Relaxed structures: Zn2Cr3AlSe8

One point defect at a time was put into Zn2Cr3AlSe8: Zn vacancy; Cr interstitial; Cu interstitial. The perfect cell has 28 atoms. Its lattice was held, and the atoms relaxed.

A neutral Zn vacancy in Zn2Cr3AlSe8 (R-3m), 28-atom cell, spin-polarized, relaxed in r2SCAN:
27
Lattice="-7.4618 0 0 3.7309 -6.4621 0 -3.7309 -2.154 12.1701" pbc="T T T"
Zn -3.731 -2.154 0.785
Se -3.731 -4.469 1.584
Se -5.736 -0.997 1.584
Se -1.726 -0.997 1.584
Se 0 -4.308 1.689
Cr -5.577 -5.396 3.071
Cr -1.885 -5.396 3.071
Cr -7.462 -2.132 3.071
Se -3.731 -6.462 4.393
Se 0 -6.292 4.524
Se -5.744 -3.316 4.524
Se -1.718 -3.316 4.524
Zn -3.731 -2.154 5.282
Al -7.462 -4.308 6.202
Se -5.696 -5.327 7.674
Se -1.765 -5.327 7.674
Se -7.462 -2.27 7.674
Se -3.731 -2.154 7.756
Cr 0 -6.422 9.071
Cr -5.631 -3.251 9.071
Cr -1.83 -3.251 9.071
Se -7.462 -4.308 10.485
Se -5.736 -7.62 10.569
Se -1.725 -7.62 10.569
Se -3.731 -4.146 10.569
Zn -3.731 -6.462 11.389
Al -3.731 -2.154 12.15

A neutral Zn vacancy in Zn2Cr3AlSe8 (R-3m), 28-atom cell, spin-polarized, relaxed in PBEsol:
27
Lattice="-7.3865 0 0 3.6933 -6.3969 0 -3.6933 -2.1323 12.0477" pbc="T T T"
Zn -3.693 -2.132 0.786
Se -3.693 -4.429 1.59
Se -5.683 -0.984 1.59
Se -1.704 -0.984 1.59
Se 0 -4.265 1.691
Cr -5.516 -5.345 3.052
Cr -1.871 -5.345 3.052
Cr -7.387 -2.104 3.052
Se -3.693 -6.397 4.359
Se 0 -6.22 4.471
Se -5.693 -3.287 4.471
Se -1.694 -3.287 4.471
Zn -3.693 -2.132 5.221
Al -7.387 -4.265 6.17
Se -5.602 -5.295 7.616
Se -1.785 -5.295 7.616
Se -7.387 -2.204 7.616
Se -3.693 -2.132 7.688
Cr 0 -6.339 8.955
Cr -5.59 -3.228 8.955
Cr -1.796 -3.228 8.955
Se -5.685 -7.547 10.427
Se -1.702 -7.547 10.427
Se -7.387 -4.265 10.362
Se -3.693 -4.097 10.427
Zn -3.693 -6.397 11.272
Al -3.693 -2.132 12.02

A neutral Cr interstitial in Zn2Cr3AlSe8 (R-3m), 28-atom cell, spin-polarized, relaxed in r2SCAN:
{"group": "C2/m", "cell": {"a": 12.924, "b": 7.462, "c": 12.91, "beta": 109.49}, "sites": [["Al", "2a", 0, 0, 0], ["Al", "2d", 0, 0.5, 0.5], ["Cr", "2b", 0, 0.5, 0], ["Cr", "4i", 0.2455, 0.5, 0.7478], ["Cr", "8j", 0.0075, 0.2518, 0.2546], ["Se", "4i", 0.0975, 0, 0.8646], ["Se", "4i", 0.1157, 0.5, 0.8641], ["Se", "4i", 0.1164, 0.5, 0.3739], ["Se", "4i", 0.1249, 0, 0.3631], ["Se", "8j", 0.1158, 0.2667, 0.6296], ["Se", "8j", 0.1244, 0.2376, 0.1265], ["Zn", "4i", 0.1821, 0, 0.563], ["Zn", "4i", 0.2125, 0.5, 0.067]]}

A neutral Cr interstitial in Zn2Cr3AlSe8 (R-3m), 28-atom cell, spin-polarized, relaxed in PBEsol:
{"group": "C2/m", "cell": {"a": 12.794, "b": 7.387, "c": 12.78, "beta": 109.49}, "sites": [["Al", "2a", 0, 0, 0], ["Al", "2d", 0, 0.5, 0.5], ["Cr", "2b", 0, 0.5, 0], ["Cr", "4i", 0.246, 0.5, 0.7489], ["Cr", "8j", 0.007, 0.2523, 0.2541], ["Se", "4i", 0.0972, 0, 0.8626], ["Se", "4i", 0.1141, 0.5, 0.8619], ["Se", "4i", 0.1152, 0.5, 0.3718], ["Se", "4i", 0.1244, 0, 0.3613], ["Se", "8j", 0.117, 0.2675, 0.6322], ["Se", "8j", 0.1235, 0.2365, 0.1289], ["Zn", "4i", 0.1827, 0, 0.563], ["Zn", "4i", 0.2113, 0.5, 0.0684]]}

A neutral Cu interstitial in Zn2Cr3AlSe8 (R-3m), 28-atom cell, spin-polarized, relaxed in r2SCAN:
29
Lattice="-7.4618 0 0 3.7309 -6.4621 0 -3.7309 -2.154 12.1701" pbc="T T T"
Al -0.278 -0.16 0.033
Cu -1.885 -5.396 0.482
Zn -3.847 -2.221 0.686
Se -3.849 -4.479 1.607
Se -5.803 -1.094 1.607
Se -1.886 -1.089 1.606
Se -0.037 -4.33 1.651
Cr 1.76 -5.475 3.073
Cr -1.965 -5.443 3.144
Cr -0.13 -2.2 3.073
Se -3.837 -6.523 4.423
Se -0.091 -6.364 4.535
Se -5.827 -3.364 4.477
Se -1.826 -3.359 4.535
Zn -3.841 -2.217 5.319
Al -0.068 -4.347 6.073
Zn -3.798 -6.501 6.861
Se -5.785 -5.311 7.62
Se -1.796 -5.345 7.646
Se -7.492 -2.354 7.62
Se -3.767 -2.175 7.748
Cr -0.033 -6.465 9.075
Cr -5.63 -3.251 9.084
Cr -1.885 -3.258 9.075
Se -5.614 -7.549 10.349
Se -7.494 -4.327 10.446
Se -1.721 -7.639 10.562
Se -3.745 -4.133 10.562
Zn -3.644 -6.412 11.323

A neutral Cu interstitial in Zn2Cr3AlSe8 (R-3m), 28-atom cell, spin-polarized, relaxed in PBEsol:
29
Lattice="-7.3865 0 0 3.6933 -6.3969 0 -3.6933 -2.1323 12.0477" pbc="T T T"
Al -0.253 -0.146 0.018
Cu -1.843 -5.329 0.485
Zn -3.8 -2.194 0.693
Se -3.809 -4.435 1.633
Se -5.745 -1.081 1.633
Se -1.851 -1.069 1.617
Se -0.025 -4.279 1.674
Cr 1.754 -5.419 3.039
Cr -0.123 -2.168 3.039
Cr -1.939 -5.384 3.092
Se -3.784 -6.449 4.359
Se -5.773 -3.333 4.405
Se -0.087 -6.293 4.454
Se -1.8 -3.326 4.454
Zn -3.8 -2.194 5.257
Al -0.069 -4.304 6.009
Zn -3.762 -6.437 6.797
Se -5.733 -5.258 7.572
Se -1.774 -5.289 7.587
Se -7.42 -2.336 7.572
Se -3.735 -2.157 7.687
Cr -0.046 -6.402 8.983
Cr -5.582 -3.223 8.997
Cr -1.874 -3.235 8.983
Se -5.592 -7.493 10.229
Se -7.428 -4.289 10.324
Se -1.713 -7.566 10.422
Se -3.715 -4.097 10.422
Zn -3.624 -6.357 11.208
